Relaxed surfaces of AcPtSn (P-62m)

Miller indices refer to the conventional cell with roughly a = 7.9 Å, c = 4.3 Å. A slab's termination, or an adsorbate's site, needn't be the most stable one. Unless it was free, the lattice is the bulk crystal's, which may come from another functional.

A (11-21) slab (9 Ac, 9 Pt and 9 Sn atoms), relaxed in RPBE with the first 9 atoms held:
27
Lattice="9.0971 0 0 -1.4428 8.9819 0 0 0 23.2043" pbc="T T F"
Sn 3.702 4.344 10.84
Pt 5.584 6.552 10.894
Ac 1.462 1.715 11.388
Sn 7.216 0.364 11.656
Sn -0.785 7.182 11.656
Ac 7.045 3.826 12.117
Ac 2.661 7.563 12.117
Pt 4.549 1.779 12.364
Pt 1.035 4.773 12.364
Sn 1.576 1.849 7.806
Pt 3.309 3.883 8.275
Ac 7.064 8.289 8.538
Sn 6.148 4.783 8.571
Sn 3.747 6.829 8.571
Ac 4.959 1.388 9.124
Ac 0.584 5.116 9.124
Pt 8.108 2.22 9.48
Pt 0.906 8.358 9.48
Pt 0.113 0.132 13.711
Sn 5.73 6.724 13.942
Ac 3.476 4.079 14.296
Sn 2.693 0.638 14.822
Sn 0.203 2.761 14.822
Ac 6.204 0.946 14.939
Ac -0.05 6.276 14.939
Pt 6.727 4.154 14.984
Pt 3.035 7.3 14.984

A (11-21) slab (9 Ac, 9 Pt and 9 Sn atoms), relaxed in RPBE with the first 14 atoms held:
27
Lattice="9.0971 0 0 -1.4428 8.9819 0 0 0 23.2043" pbc="T T F"
Sn 1.576 1.849 6.556
Pt 3.309 3.883 7.025
Sn 6.148 4.783 7.321
Sn 3.747 6.829 7.321
Ac 7.064 8.289 7.288
Ac 4.959 1.388 7.874
Ac 0.584 5.116 7.874
Pt 8.108 2.22 8.23
Pt 0.906 8.358 8.23
Sn 3.702 4.344 9.59
Pt 5.584 6.552 9.644
Ac 1.462 1.715 10.138
Sn 7.216 0.364 10.406
Sn -0.785 7.182 10.406
Ac 7.031 3.818 10.738
Ac 2.654 7.548 10.738
Pt 4.556 1.77 11.083
Pt 1.025 4.779 11.083
Pt 0.105 0.124 12.451
Sn 5.72 6.712 12.653
Ac 3.471 4.074 13.015
Sn 2.699 0.617 13.53
Sn 0.181 2.763 13.53
Pt 6.725 4.147 13.639
Pt 3.028 7.297 13.639
Ac 6.196 0.943 13.657
Ac -0.052 6.267 13.657

A (11-21) slab with C added as an adsorbate (9 Ac, 1 C, 9 Pt and 9 Sn atoms), relaxed in RPBE with the first 16 atoms held:
28
Lattice="9.0971 0 0 -1.4428 8.9819 0 0 0 23.2043" pbc="T T F"
Ac 6.204 0.946 7.015
Pt 6.727 4.154 6.97
Ac -0.05 6.276 7.015
Pt 3.035 7.3 6.97
Sn 2.693 0.638 7.132
Sn 0.203 2.761 7.132
Ac 3.476 4.079 7.659
Sn 5.73 6.724 8.012
Pt 0.113 0.132 8.244
Pt 4.549 1.779 9.59
Pt 1.035 4.773 9.59
Ac 7.045 3.826 9.837
Ac 2.661 7.563 9.837
Sn 7.216 0.364 10.299
Sn -0.785 7.182 10.299
Ac 1.462 1.715 10.567
Sn 3.738 4.386 10.845
Pt 5.556 6.52 10.968
Pt 8.011 2.281 12.472
Pt 0.981 8.271 12.472
Ac 4.918 1.605 12.827
Ac 0.805 5.11 12.827
Ac 6.933 8.135 13.392
Pt 3.976 4.666 13.455
Sn 6.658 4.702 13.466
Sn 3.586 7.32 13.466
C 2.729 3.203 13.679
Sn 1.41 1.655 14.17

A (11-21) slab with C added as an adsorbate (9 Ac, 1 C, 9 Pt and 9 Sn atoms), relaxed in RPBE with the first 16 atoms held:
28
Lattice="9.0971 0 0 -1.4428 8.9819 0 0 0 23.2043" pbc="T T F"
Ac 6.204 0.946 7.015
Pt 6.727 4.154 6.97
Ac -0.05 6.276 7.015
Pt 3.035 7.3 6.97
Sn 2.693 0.638 7.132
Sn 0.203 2.761 7.132
Ac 3.476 4.079 7.659
Sn 5.73 6.724 8.012
Pt 0.113 0.132 8.244
Pt 4.549 1.779 9.59
Pt 1.035 4.773 9.59
Ac 7.045 3.826 9.837
Ac 2.661 7.563 9.837
Sn 7.216 0.364 10.299
Sn -0.785 7.182 10.299
Ac 1.462 1.715 10.567
Sn 3.78 4.343 10.965
Pt 5.611 6.482 10.95
Pt 7.975 2.298 12.514
C 2.213 7.436 12.535
Ac 4.917 1.271 12.792
Ac 0.723 5.211 12.78
Pt 0.698 8.661 12.812
Sn 6.338 4.557 13.355
Sn 3.991 6.591 13.442
Ac 6.97 8.266 13.438
Pt 3.377 3.773 13.54
Sn 1.389 1.975 14.126

A (11-21) slab with C added as an adsorbate (9 Ac, 1 C, 9 Pt and 9 Sn atoms), relaxed in RPBE with the first 16 atoms held:
28
Lattice="9.0971 0 0 -1.4428 8.9819 0 0 0 23.2043" pbc="T T F"
Ac 6.204 0.946 7.015
Pt 6.727 4.154 6.97
Ac -0.05 6.276 7.015
Pt 3.035 7.3 6.97
Sn 2.693 0.638 7.132
Sn 0.203 2.761 7.132
Ac 3.476 4.079 7.659
Sn 5.73 6.724 8.012
Pt 0.113 0.132 8.244
Pt 4.549 1.779 9.59
Pt 1.035 4.773 9.59
Ac 7.045 3.826 9.837
Ac 2.661 7.563 9.837
Sn 7.216 0.364 10.299
Sn -0.785 7.182 10.299
Ac 1.462 1.715 10.567
Pt 5.532 6.521 10.888
Sn 3.724 4.376 10.958
Pt 1.117 8.226 12.477
Ac 5.011 1.442 12.74
Pt 7.684 2.825 12.753
Ac 0.725 5.117 12.83
C 0.306 1.981 13.175
Sn 6.222 5.011 13.353
Sn 3.768 6.97 13.37
Ac 7.15 8.45 13.369
Pt 3.489 4.108 13.61
Sn 2.057 1.852 14.364
